Relaxed surfaces of Sr3Al2F12 (Ia-3d)

Miller indices refer to the conventional cell with roughly a = 12.4 Å. A slab's termination, or an adsorbate's site, needn't be the most stable one. Unless it was free, the lattice is the bulk crystal's, which may come from another functional.

A (100) slab (16 Al, 96 F and 24 Sr atoms), relaxed in r2SCAN:
136
Lattice="12.5438 0 0 0 12.5438 0 0 0 28.1497" pbc="T T F"
F 7.011 7.232 7.518
F 5.533 11.584 7.518
F 3.878 8.493 7.75
Sr 6.272 9.408 7.727
F 8.666 10.323 7.75
F 9.917 8.179 8.696
F 2.627 10.636 8.696
F 8.976 1.791 8.872
F 3.568 4.481 8.872
F 1.447 8.288 8.888
F 11.097 10.528 8.888
F 4.667 2.212 8.987
F 7.876 4.06 8.987
Al 3.126 9.021 9.234
Al 9.418 9.795 9.234
Sr 10.913 0.401 9.422
F 11.032 2.913 9.401
F 1.512 3.359 9.401
Sr 1.63 5.871 9.422
Sr 8.108 6.684 9.409
Sr 4.436 12.132 9.409
Al 3.178 2.94 9.595
Al 9.366 3.332 9.595
F 7.811 9.109 9.746
F 4.733 9.707 9.746
F 3.395 7.394 10.088
F 9.149 11.422 10.088
F 2.763 1.294 10.15
F 9.781 4.978 10.15
Sr 0 9.408 10.602
F 6.552 0.564 10.704
F 5.992 5.708 10.704
F 12.172 6.743 10.706
F 0.372 12.073 10.706
Sr 6.272 3.136 10.763
F 10.138 9.318 10.908
F 2.406 9.498 10.908
F 8.739 2.934 11.186
F 3.804 3.338 11.186
F 10.955 0.49 11.872
F 1.589 5.782 11.872
F 7.888 6.736 11.93
F 4.656 12.08 11.93
F 5.54 7.966 12.128
F 7.004 10.849 12.128
F 0.764 1.699 12.201
F 11.78 4.573 12.201
Al 0.091 0.023 12.433
Al 12.453 6.249 12.433
Al 6.186 6.299 12.394
Al 6.357 12.517 12.394
Sr 3.019 7.828 12.511
Sr 9.525 10.988 12.511
Sr 3.273 1.441 12.686
F 5.739 1.658 12.748
F 6.805 4.613 12.748
Sr 9.271 4.83 12.686
F 0.547 7.925 12.671
F 11.997 10.89 12.671
F 8.031 0.392 12.981
F 4.513 5.879 12.981
F 10.813 6.691 13.082
F 1.731 12.125 13.082
F 9.999 2.903 14.04
F 2.545 3.369 14.04
F 8.823 9.124 14.016
Sr 6.272 9.408 14.038
F 3.721 9.692 14.016
F 12.26 0.585 14.134
Sr 0 3.136 14.112
F 0.284 5.687 14.134
F 6.505 6.863 14.11
F 6.039 11.953 14.11
F 2.717 7.677 15.068
F 9.827 11.139 15.068
F 3.528 1.377 15.169
F 9.015 4.895 15.169
F 7.749 2.603 15.402
F 4.794 3.669 15.402
Sr 7.966 0.137 15.464
Sr 4.577 6.135 15.464
F 11.061 8.861 15.479
F 1.483 9.954 15.479
Sr 10.964 6.389 15.639
Sr 1.58 12.427 15.639
Al 3.159 9.317 15.716
Al 9.385 9.499 15.716
Al 3.109 3.05 15.756
Al 9.435 3.222 15.756
F 4.835 8.644 15.949
F 7.709 10.172 15.949
F 1.441 2.404 16.021
F 11.102 3.868 16.021
F 9.872 1.52 16.22
F 2.672 4.752 16.22
F 8.918 7.819 16.278
F 3.625 10.997 16.278
F 6.069 0.669 16.964
F 6.474 5.603 16.964
F 0.09 7.002 17.242
F 12.454 11.814 17.242
F 3.7 2.856 17.446
Sr 6.272 3.136 17.387
F 8.844 3.416 17.446
F 2.665 9.036 17.444
F 9.879 9.779 17.444
Sr 0 9.408 17.548
F 4.429 6.645 17.999
F 8.114 12.171 17.999
F 2.014 0.259 18.061
F 10.53 6.013 18.061
F 12.245 1.597 18.404
F 0.299 4.675 18.404
Al 6.468 0.042 18.554
Al 6.076 6.23 18.554
Sr 9.82 1.3 18.741
Sr 2.724 4.972 18.741
Sr 9.007 7.778 18.728
F 6.495 7.896 18.749
F 6.049 10.92 18.749
Sr 3.536 11.038 18.728
Al 12.157 6.282 18.916
Al 0.387 12.534 18.916
F 7.196 1.532 19.163
F 5.348 4.74 19.163
F 4.927 0.432 19.278
F 7.617 5.84 19.278
F 11.424 7.961 19.261
F 1.12 10.855 19.261
F 1.228 6.781 19.454
F 11.315 12.034 19.454
F 0.915 0.742 20.4
Sr 0 3.136 20.423
F 11.629 5.53 20.4
F 10.368 2.397 20.632
F 2.176 3.875 20.632

A (110) slab (16 Al, 96 F and 24 Sr atoms), relaxed in r2SCAN with the first 72 atoms held:
136
Lattice="10.8632 0 0 -3.6211 10.242 0 0 0 32.9396" pbc="T T F"
F 1.009 2.701 11.935
F 0.801 7.541 11.935
F 6.842 3.616 12.135
F 5.831 6.626 12.135
Sr 4.526 4.481 12.454
Sr 8.147 5.761 12.454
F 3.34 2.251 12.627
F -1.53 7.991 12.627
F 8.772 1.905 12.827
F 3.902 8.337 12.827
F 6.441 1.081 12.87
F 6.233 9.161 12.87
F 2.21 4.324 13.362
F -0.4 5.918 13.362
Al 1.811 2.56 13.562
Al 7.242 2.56 13.562
Al 0 7.681 13.562
Al 5.432 7.681 13.562
F 1.411 0.797 13.762
F 0.4 9.445 13.762
F 5.712 3.216 14.298
F 8.044 4.04 14.254
F 4.63 6.202 14.254
F 6.961 7.026 14.298
F 0.281 2.87 14.498
F 1.53 7.372 14.498
Sr 9.958 0.64 14.671
Sr 2.716 9.602 14.671
F 7.642 1.505 14.99
F 5.032 8.737 14.99
F 2.612 2.42 15.19
F -0.801 7.822 15.19
Sr 2.716 0 15.78
Sr 6.337 5.121 15.78
F 5.032 0.709 16.37
F -3.221 9.533 16.37
F -0.683 5.096 16.57
F 2.493 5.146 16.57
Sr 0.905 3.201 16.889
Sr 0.905 7.041 16.889
F 10.062 1.339 17.062
F 2.612 8.903 17.062
F 4.749 3.897 17.262
F 7.925 3.872 17.305
F 7.925 6.345 17.262
F 4.749 6.37 17.305
F 1.53 0.965 17.797
F 0.281 9.277 17.797
Al 0 0 17.997
Al 5.432 0 17.997
Al -1.811 5.121 17.997
Al 3.621 5.121 17.997
F 6.961 0.965 18.197
F 5.712 9.277 18.197
F -0.683 3.897 18.733
F 2.493 3.872 18.689
F 2.493 6.345 18.733
F -0.683 6.37 18.689
F 4.63 1.339 18.933
F -2.82 8.903 18.933
Sr 6.337 3.201 19.106
Sr 6.337 7.041 19.106
F 4.749 5.096 19.425
F 7.925 5.146 19.425
F 10.464 0.709 19.625
F 2.21 9.533 19.625
Sr 8.147 0 20.215
Sr 0.905 5.121 20.215
F 8.044 2.42 20.805
F 4.63 7.822 20.805
F 2.21 1.505 21.005
F -0.4 8.737 21.005
F 6.705 0.041 7.622
F 5.969 10.201 7.622
Sr 8.224 2.049 8.107
F -1.08 3.996 8.091
F 2.89 6.246 8.091
Sr 4.45 8.193 8.107
F 0.931 1.264 8.384
F 4.493 1.376 8.366
F -2.683 8.866 8.366
F 0.879 8.978 8.384
Al 5.468 0.065 9.023
F 7.593 4.228 9.012
F 5.081 6.014 9.012
Al 7.206 10.177 9.023
Al -1.745 5.009 9.334
Al 3.555 5.233 9.334
F 2.086 4.208 9.382
F -0.276 6.034 9.382
F 9.674 1.192 9.806
F 6.663 1.265 9.782
F 6.011 8.977 9.782
F 3 9.05 9.806
Sr 2.66 1.854 10.043
Sr -0.85 8.388 10.043
F 4.355 3.819 10.051
F 8.319 6.423 10.051
F 4.334 0.065 10.468
F -2.524 10.177 10.468
F -1.357 4.304 10.889
F 3.168 5.938 10.889
Sr 8.147 0 11.348
Sr 0.905 5.121 11.457
Sr 4.541 0.635 21.259
Sr -2.731 9.607 21.259
F 5.665 2.803 21.396
F 7.009 7.439 21.396
F 0.305 3.169 21.692
F 1.505 7.073 21.692
F 2.616 4.054 21.814
F -0.805 6.188 21.814
F 6.786 0.743 22.173
F 5.888 9.499 22.173
Al 7.193 2.512 22.434
Al 1.818 2.574 22.44
Al -0.007 7.668 22.44
Al 5.481 7.73 22.434
F 7.589 4.294 22.503
F 5.085 5.948 22.503
F 1.055 1.031 23.193
F 3.341 1.86 23.221
F -1.53 8.382 23.221
F 0.755 9.211 23.193
F 8.705 2.21 23.305
F 3.968 8.031 23.305
Sr -1.038 4.321 23.522
Sr 2.848 5.921 23.522
F 6.216 2.709 23.901
F 1.387 3.525 23.923
F 0.424 6.717 23.923
F 6.458 7.533 23.901
Sr 2.716 0 24.523
Sr 6.337 5.121 24.463
F 8.528 5.019 25.277
F 4.146 5.223 25.277
